Relaxed structures from a DFT study of Sb on Te's site at the perfect screw dislocation in CdTe (F-43m)

They can include metastable forms and reference structures, such as a clean host or a free molecule. Learned potentials proposed many of the starting structures, and made any amorphous part.

The defect in the dipole's cell (Cd288SbTe287, charge -1), relaxed in r2SCAN:
576
Lattice="24.4714 -22.6404 2.3182 23.7863 22.6404 -2.3204 0 0 18.5481" pbc="T T T"
Cd 33.034 11.833 -0.903
Cd 30.355 8.05 -0.78
Cd 16.934 11.734 -0.832
Te 16.932 14.564 -0.774
Te 22.301 10.817 -0.654
Te 30.35 10.893 -0.723
Te 27.674 7.099 -0.647
Cd 22.297 7.978 -0.641
Cd 24.972 11.783 -0.619
Te 24.961 14.62 -0.477
Cd 19.594 15.521 -0.533
Cd 27.631 15.587 -0.524
Te 19.539 18.342 -0.225
Te 27.574 18.418 -0.243
Cd 22.193 19.323 -0.164
Te 2.277 -0.473 0.225
Cd 45.128 0.423 0.326
Cd 4.931 0.507 0.281
Cd 30.585 -3.235 0.35
Cd 14.46 -3.314 0.492
Te 42.474 -0.558 0.453
Te 10.3 -0.444 0.511
Te 36.051 -4.135 0.6
Te 4.899 3.334 0.55
Cd 39.663 4.138 0.786
Cd 7.562 4.288 0.754
Te 7.564 7.122 0.81
Cd 36.046 -6.963 0.918
Cd 37.036 0.535 1.028
Sb 37.071 3.26 0.97
Te 39.75 7.02 0.981
Cd 10.248 8.028 1.086
Cd 12.912 11.824 1.14
Cd 34.4 8.01 1.246
Te 12.942 3.244 1.298
Cd 11.917 -6.976 1.406
Cd 12.921 0.407 1.408
Te 15.602 7.024 1.351
Te 34.366 10.865 1.389
Cd 15.624 4.183 1.542
Te 31.699 7.116 1.523
Te 18.281 10.793 1.498
Te 9.244 -7.96 1.607
Cd 31.707 4.271 1.593
Cd 18.282 7.957 1.558
Cd 29 11.82 1.609
Te 11.934 -4.136 1.725
Te 20.986 3.251 1.747
Te 23.65 7.057 1.683
Cd 26.325 8.021 1.673
Te 26.325 10.86 1.692
Cd 20.953 11.747 1.662
Cd 38.582 -3.303 1.813
Te 29.024 3.334 1.788
Cd 23.656 4.22 1.816
Te 20.944 14.58 1.781
Te 28.99 14.66 1.775
Te 18.355 -0.566 1.87
Te 34.41 -0.462 1.867
Cd 23.609 15.551 1.853
Cd 6.45 -3.241 1.975
Cd 21.017 0.418 2.002
Te 26.405 -0.473 2.106
Cd 29.068 0.507 2.056
Te 23.551 18.378 2.134
Cd 26.211 19.355 2.101
Te 23.893 -4.262 2.507
Cd 18.529 -3.352 2.535
Cd 26.558 -3.285 2.541
Te 46.516 -0.509 2.61
Te 6.282 -0.449 2.582
Cd 0.915 0.467 2.564
Te 31.932 -4.206 2.709
Cd 23.996 -18.42 2.832
Cd 23.954 -7.089 2.791
Te 15.874 -4.303 2.818
Cd 34.577 -3.185 2.792
Cd 41.054 0.378 2.821
Cd 8.928 0.53 2.834
Te 21.336 -19.385 2.895
Te 21.289 -8.055 2.864
Te 29.327 -7.986 2.869
Te 23.993 -15.583 2.966
Cd 26.66 -14.618 2.977
Te 26.665 -11.781 2.955
Cd 21.297 -10.892 2.986
Cd 29.336 -10.82 3.036
Cd 32.006 -7.038 3.012
Cd 18.616 -14.676 3.092
Cd 15.92 -7.128 3.113
Te 38.438 -0.699 3.138
Te 41.107 3.218 3.068
Te 8.918 3.354 3.083
Te 18.629 -11.834 3.153
Cd 35.778 4.16 3.24
Te 34.71 -11.772 3.255
Te 37.381 -7.98 3.282
Cd 38.376 7.979 3.299
Te 11.588 7.057 3.43
Cd 13.253 -10.829 3.505
Te 35.709 7.04 3.547
Te 14.251 10.839 3.487
Cd 11.592 4.215 3.582
Cd 14.265 8.001 3.644
Te 13.251 -7.982 3.681
Cd 33.035 11.834 3.727
Cd 30.355 8.052 3.846
Cd 16.934 11.736 3.805
Cd 40.054 -7.124 3.854
Te 14.31 -0.66 3.856
Te 16.956 3.207 3.888
Te 33.065 3.375 3.907
Te 19.625 7.014 3.891
Te 30.351 10.895 3.914
Te 16.932 14.567 3.864
Cd 7.882 -7.034 3.951
Cd 19.627 4.174 4.047
Te 27.674 7.101 3.99
Cd 22.298 7.978 3.995
Te 22.301 10.816 3.982
Cd 24.973 11.783 4.016
Te 40.003 -4.311 4.134
Cd 16.956 0.358 4.141
Cd 33.045 0.557 4.142
Te 25.006 3.295 4.147
Cd 27.676 4.264 4.098
Cd 19.597 15.519 4.103
Cd 27.631 15.587 4.111
Cd 10.464 -3.186 4.174
Te 24.962 14.619 4.16
Te 7.817 -4.192 4.255
Te 22.387 -0.513 4.35
Cd 42.65 -3.346 4.424
Te 30.401 -0.447 4.399
Cd 25.051 0.465 4.404
Te 19.54 18.34 4.408
Te 27.575 18.418 4.393
Cd 22.195 19.319 4.471
Cd 22.54 -3.323 4.807
Te 19.881 -4.301 4.869
Te 27.914 -4.222 4.887
Te 2.278 -0.473 4.86
Cd 4.933 0.507 4.918
Cd 30.581 -3.236 4.988
Cd 45.138 0.421 4.959
Te 25.357 -19.343 5.14
Te 25.304 -8.021 5.122
Cd 14.46 -3.314 5.129
Te 42.484 -0.564 5.081
Te 10.3 -0.445 5.148
Cd 19.975 -18.468 5.241
Cd 28.019 -18.373 5.19
Cd 19.937 -7.128 5.179
Cd 27.974 -7.051 5.169
Te 36.056 -4.136 5.237
Te 4.899 3.334 5.188
Te 28.016 -15.538 5.298
Cd 22.635 -14.663 5.292
Te 22.645 -11.823 5.303
Cd 25.313 -10.857 5.268
Te 19.972 -15.624 5.394
Cd 30.687 -14.58 5.435
Te 30.694 -11.744 5.37
Te 17.271 -8.071 5.424
Te 33.375 -7.962 5.358
Cd 39.737 4.162 5.399
Cd 7.562 4.289 5.391
Te 7.564 7.123 5.448
Cd 17.268 -10.911 5.481
Cd 33.375 -10.8 5.551
Cd 36.047 -6.964 5.558
Cd 37.05 0.438 5.566
Te 37.047 3.264 5.647
Te 39.723 7.015 5.604
Cd 10.248 8.029 5.724
Te 14.591 -11.808 5.796
Cd 12.914 11.825 5.778
Te 12.942 3.245 5.935
Cd 34.381 8.028 5.864
Cd 11.917 -6.975 6.042
Cd 12.921 0.408 6.045
Te 15.602 7.024 5.987
Te 34.363 10.875 6.028
Te 18.281 10.794 6.134
Te 9.244 -7.959 6.243
Cd 15.624 4.184 6.178
Cd 31.688 4.286 6.21
Te 31.69 7.126 6.161
Cd 18.281 7.958 6.195
Cd 28.998 11.822 6.244
Te 23.649 7.057 6.32
Cd 26.322 8.023 6.307
Te 26.323 10.862 6.329
Cd 20.953 11.747 6.298
Te 11.934 -4.136 6.363
Cd 38.589 -3.293 6.447
Te 20.985 3.251 6.385
Te 29.017 3.335 6.424
Te 20.945 14.58 6.419
Te 28.989 14.661 6.412
Te 18.355 -0.565 6.507
Te 34.424 -0.434 6.47
Cd 23.655 4.221 6.453
Cd 23.61 15.55 6.489
Cd 6.452 -3.241 6.611
Cd 21.017 0.418 6.64
Te 26.4 -0.474 6.747
Cd 29.06 0.509 6.698
Cd 26.213 19.354 6.737
Te 23.553 18.377 6.77
Te 23.89 -4.265 7.145
Cd 18.529 -3.352 7.172
Cd 26.554 -3.287 7.18
Te 46.52 -0.512 7.245
Te 6.284 -0.449 7.218
Cd 0.92 0.466 7.2
Te 31.948 -4.189 7.345
Cd 23.95 -7.094 7.429
Cd 34.595 -3.166 7.425
Cd 41.085 0.361 7.447
Te 21.344 -19.388 7.541
Cd 24.005 -18.418 7.473
Te 21.285 -8.063 7.501
Te 29.335 -7.978 7.506
Te 15.874 -4.303 7.455
Cd 8.929 0.53 7.471
Te 23.996 -15.581 7.605
Cd 26.662 -14.615 7.615
Te 26.669 -11.777 7.592
Cd 21.289 -10.901 7.622
Cd 32.014 -7.025 7.648
Cd 18.609 -14.694 7.722
Cd 29.34 -10.814 7.674
Te 38.442 -0.66 7.742
Te 41.083 3.208 7.701
Te 8.92 3.354 7.72
Te 18.619 -11.85 7.788
Cd 15.92 -7.128 7.75
Te 34.712 -11.771 7.894
Te 37.383 -7.979 7.92
Cd 38.39 7.983 7.946
Cd 35.719 4.212 7.994
Cd 13.254 -10.828 8.138
Te 11.589 7.058 8.067
Te 14.252 10.84 8.125
Cd 11.593 4.216 8.219
Te 35.709 7.06 8.168
Te 13.251 -7.982 8.319
Cd 14.266 8.001 8.282
Cd 16.934 11.741 8.44
Cd 33.029 11.84 8.366
Cd 40.052 -7.114 8.488
Te 14.309 -0.661 8.493
Te 16.954 3.206 8.525
Te 33.04 3.36 8.527
Te 19.624 7.014 8.527
Cd 30.344 8.059 8.486
Te 16.931 14.572 8.497
Cd 7.881 -7.033 8.587
Te 27.668 7.103 8.627
Cd 22.296 7.98 8.631
Te 22.3 10.818 8.62
Te 30.347 10.9 8.552
Cd 19.624 4.175 8.683
Cd 27.672 4.267 8.736
Cd 24.97 11.785 8.653
Cd 19.597 15.519 8.74
Cd 27.63 15.588 8.748
Te 40.003 -4.296 8.768
Cd 10.463 -3.186 8.812
Cd 16.954 0.358 8.778
Cd 33.065 0.538 8.785
Te 25.004 3.295 8.784
Te 24.96 14.621 8.798
Te 7.816 -4.191 8.892
Te 22.386 -0.514 8.988
Te 30.412 -0.445 9.032
Cd 25.049 0.465 9.045
Te 19.543 18.341 9.044
Te 27.573 18.419 9.032
Cd 42.657 -3.348 9.059
Cd 22.199 19.32 9.107
Cd 22.539 -3.325 9.445
Te 19.88 -4.303 9.506
Te 27.917 -4.221 9.523
Te 2.281 -0.473 9.496
Cd 30.584 -3.236 9.626
Cd 45.148 0.422 9.593
Cd 4.935 0.508 9.553
Te 42.492 -0.564 9.716
Te 25.361 -19.344 9.78
Cd 28.022 -18.372 9.828
Te 25.305 -8.021 9.758
Cd 19.936 -7.13 9.816
Cd 27.974 -7.05 9.805
Cd 14.459 -3.314 9.766
Te 10.3 -0.445 9.786
Te 4.903 3.334 9.824
Cd 19.962 -18.469 9.869
Te 28.018 -15.537 9.936
Cd 22.631 -14.666 9.927
Te 22.642 -11.825 9.94
Cd 25.31 -10.858 9.904
Te 36.062 -4.127 9.871
Te 19.963 -15.626 10.031
Te 30.695 -11.741 10.007
Te 33.377 -7.957 9.994
Cd 7.565 4.29 10.028
Cd 30.688 -14.578 10.072
Cd 17.27 -10.913 10.117
Te 17.27 -8.074 10.06
Cd 39.755 4.176 10.051
Te 7.566 7.124 10.084
Cd 33.376 -10.796 10.188
Cd 36.049 -6.958 10.193
Cd 37.054 0.412 10.196
Te 39.725 7.021 10.249
Te 37.069 3.246 10.278
Te 14.59 -11.808 10.431
Cd 10.249 8.03 10.36
Cd 12.913 11.827 10.415
Cd 34.375 8.025 10.51
Te 12.943 3.245 10.572
Te 15.603 7.024 10.625
Cd 11.917 -6.975 10.679
Cd 12.921 0.408 10.682
Te 34.362 10.872 10.661
Cd 15.625 4.184 10.817
Te 31.686 7.125 10.794
Cd 18.281 7.96 10.832
Te 18.28 10.796 10.77
Te 9.242 -7.956 10.881
Cd 31.689 4.287 10.856
Cd 26.317 8.026 10.946
Cd 20.953 11.749 10.937
Cd 28.993 11.825 10.882
Te 11.933 -4.136 11
Te 20.98 3.25 11.021
Te 23.645 7.058 10.957
Te 26.32 10.864 10.967
Te 28.987 14.664 11.049
Cd 38.597 -3.287 11.091
Te 18.353 -0.567 11.144
Te 34.432 -0.44 11.11
Te 29.018 3.334 11.057
Cd 23.648 4.222 11.088
Te 20.943 14.582 11.058
Cd 23.608 15.552 11.128
Cd 6.449 -3.239 11.248
Cd 21.015 0.417 11.277
Cd 29.07 0.507 11.336
Te 26.408 -0.473 11.382
Te 23.548 18.379 11.411
Cd 26.209 19.355 11.376
Te 23.893 -4.264 11.781
Cd 18.528 -3.354 11.809
Cd 26.557 -3.286 11.817
Cd 0.924 0.467 11.836
Te 46.526 -0.512 11.88
Te 6.282 -0.448 11.856
Te 31.95 -4.187 11.981
Cd 23.997 -18.418 12.106
Te 21.286 -8.063 12.138
Te 29.334 -7.978 12.142
Cd 23.951 -7.093 12.066
Te 15.873 -4.306 12.092
Cd 34.604 -3.181 12.073
Cd 41.09 0.36 12.083
Cd 8.927 0.53 12.108
Te 21.333 -19.387 12.169
Te 23.991 -15.582 12.241
Te 26.667 -11.778 12.229
Cd 26.659 -14.616 12.251
Cd 21.29 -10.9 12.26
Cd 29.338 -10.814 12.31
Cd 32.013 -7.023 12.286
Te 41.09 3.206 12.342
Cd 18.615 -14.691 12.366
Te 18.619 -11.848 12.427
Cd 15.919 -7.13 12.387
Te 38.45 -0.66 12.373
Te 8.92 3.354 12.358
Te 34.712 -11.77 12.53
Te 37.382 -7.977 12.556
Cd 35.721 4.21 12.627
Cd 38.389 7.982 12.602
Te 11.589 7.058 12.704
Cd 13.254 -10.831 12.779
Te 35.707 7.058 12.803
Te 14.252 10.84 12.761
Cd 11.593 4.216 12.856
Cd 14.265 8.001 12.919
Te 13.251 -7.984 12.955
Cd 33.026 11.844 12.999
Cd 40.052 -7.12 13.127
Te 14.309 -0.661 13.13
Cd 30.341 8.059 13.124
Cd 16.934 11.739 13.078
Te 16.93 14.57 13.136
Cd 7.878 -7.028 13.224
Te 16.955 3.206 13.163
Te 33.041 3.36 13.162
Te 19.624 7.014 13.164
Te 30.345 10.9 13.186
Cd 19.626 4.175 13.322
Te 27.665 7.102 13.261
Cd 22.296 7.979 13.271
Te 22.3 10.817 13.257
Cd 24.971 11.785 13.293
Te 40.012 -4.302 13.402
Cd 10.463 -3.186 13.449
Cd 16.954 0.358 13.415
Cd 33.074 0.537 13.433
Te 24.997 3.293 13.417
Cd 27.663 4.266 13.366
Te 24.96 14.621 13.436
Cd 19.594 15.524 13.379
Cd 27.629 15.588 13.388
Te 7.815 -4.187 13.529
Te 22.387 -0.514 13.624
Cd 42.663 -3.344 13.696
Te 30.418 -0.445 13.67
Cd 25.051 0.463 13.68
Te 19.534 18.344 13.691
Te 27.573 18.419 13.669
Cd 22.189 19.323 13.748
Te 19.88 -4.303 14.142
Cd 22.539 -3.325 14.081
Te 2.277 -0.473 14.137
Te 27.92 -4.22 14.16
Cd 45.153 0.423 14.228
Cd 4.931 0.507 14.193
Cd 30.588 -3.237 14.265
Te 42.501 -0.564 14.349
Te 25.361 -19.343 14.41
Te 25.306 -8.021 14.395
Cd 27.975 -7.05 14.443
Cd 14.459 -3.314 14.403
Te 10.3 -0.444 14.423
Cd 19.967 -18.468 14.508
Cd 28.022 -18.372 14.463
Cd 25.311 -10.857 14.541
Cd 19.936 -7.13 14.453
Te 36.072 -4.126 14.505
Te 4.899 3.334 14.461
Te 28.017 -15.537 14.571
Cd 22.631 -14.665 14.566
Te 22.642 -11.824 14.577
Te 30.695 -11.741 14.643
Te 33.376 -7.957 14.631
Te 19.963 -15.626 14.672
Cd 30.688 -14.578 14.708
Te 17.27 -8.074 14.698
Cd 39.754 4.162 14.707
Cd 7.562 4.288 14.665
Te 7.564 7.122 14.72
Cd 17.27 -10.913 14.758
Cd 33.376 -10.796 14.824
Cd 36.047 -6.954 14.829
Cd 37.077 0.438 14.868
Te 37.066 3.259 14.899
Te 39.723 7.015 14.897
Cd 10.248 8.028 14.997
Te 14.59 -11.809 15.071
Cd 34.37 8.038 15.148
Cd 12.912 11.825 15.051
Te 12.942 3.244 15.209
Cd 11.917 -6.975 15.316
Cd 12.921 0.407 15.32
Te 15.602 7.024 15.262
Te 34.359 10.884 15.292
Te 31.684 7.123 15.426
Te 18.281 10.794 15.407
Te 9.241 -7.953 15.515
Cd 15.624 4.183 15.454
Cd 31.67 4.284 15.49
Cd 18.281 7.958 15.469
Cd 28.998 11.821 15.523
Te 11.934 -4.136 15.637
Te 23.649 7.057 15.595
Cd 26.323 8.021 15.587
Te 26.323 10.861 15.604
Cd 20.952 11.748 15.574
Cd 38.625 -3.256 15.712
Te 20.985 3.251 15.659
Te 29 3.329 15.685
Cd 23.655 4.22 15.729
Te 20.943 14.581 15.694
Te 28.989 14.66 15.687
Te 18.354 -0.566 15.781
Te 34.442 -0.423 15.759
Cd 23.607 15.552 15.765
Cd 6.449 -3.24 15.887
Cd 21.016 0.418 15.913
Te 26.407 -0.475 16.018
Cd 29.072 0.504 15.975
Te 23.548 18.379 16.046
Cd 26.209 19.355 16.013
Te 23.892 -4.265 16.417
Cd 18.529 -3.352 16.446
Cd 26.556 -3.287 16.453
Te 46.515 -0.509 16.526
Te 6.281 -0.448 16.494
Cd 0.914 0.466 16.477
Te 31.956 -4.186 16.619
Cd 24.006 -18.416 16.74
Cd 23.95 -7.094 16.702
Te 15.874 -4.303 16.728
Cd 34.606 -3.163 16.692
Cd 41.081 0.366 16.71
Cd 8.927 0.53 16.745
Te 21.346 -19.386 16.8
Te 21.285 -8.063 16.775
Te 29.336 -7.977 16.779
Te 23.995 -15.58 16.877
Cd 26.662 -14.614 16.888
Te 26.669 -11.776 16.865
Cd 21.288 -10.9 16.898
Cd 29.34 -10.813 16.947
Cd 32.015 -7.022 16.923
Cd 18.609 -14.693 17.01
Cd 15.92 -7.127 17.025
Te 38.467 -0.688 17.008
Te 41.107 3.207 16.985
Te 8.918 3.354 16.995
Te 18.619 -11.849 17.065
Te 34.711 -11.773 17.166
Te 37.38 -7.979 17.191
Cd 35.749 4.191 17.329
Te 11.588 7.057 17.341
Cd 38.378 7.975 17.257
Cd 13.254 -10.829 17.421
Te 35.695 7.068 17.426
Te 14.251 10.839 17.398
Cd 11.592 4.215 17.493
Te 13.251 -7.982 17.591
Cd 14.264 8 17.556
Cd 40.05 -7.122 17.767
Te 14.31 -0.66 17.767
Te 16.956 3.207 17.8
Te 33.016 3.366 17.787
Te 19.625 7.014 17.801
Cd 7.881 -7.033 17.864
Te 40.003 -4.31 18.049
Cd 19.626 4.175 17.959
Cd 27.681 4.262 18.014
Cd 10.463 -3.186 18.086
Cd 16.955 0.358 18.052
Cd 33.08 0.554 18.085
Te 25.008 3.295 18.058
Te 7.816 -4.191 18.167
Cd 42.643 -3.339 18.345
Te 22.387 -0.513 18.26
Te 30.421 -0.446 18.308
Cd 25.051 0.465 18.315
Cd 22.54 -3.323 18.717
Te 19.881 -4.301 18.779
Te 27.918 -4.222 18.796
Te 25.305 -8.021 19.031
Te 25.357 -19.344 19.051
Cd 19.968 -18.472 19.135
Cd 28.019 -18.374 19.101
Cd 19.937 -7.128 19.09
Cd 27.974 -7.051 19.078
Te 28.016 -15.538 19.208
Cd 22.633 -14.664 19.202
Te 22.645 -11.823 19.213
Cd 25.312 -10.857 19.177
Te 19.97 -15.626 19.309
Cd 30.687 -14.58 19.345
Te 30.694 -11.744 19.28
Te 17.271 -8.071 19.334
Te 33.374 -7.962 19.268
Cd 17.268 -10.911 19.395
Cd 33.375 -10.801 19.46
Te 14.591 -11.808 19.708
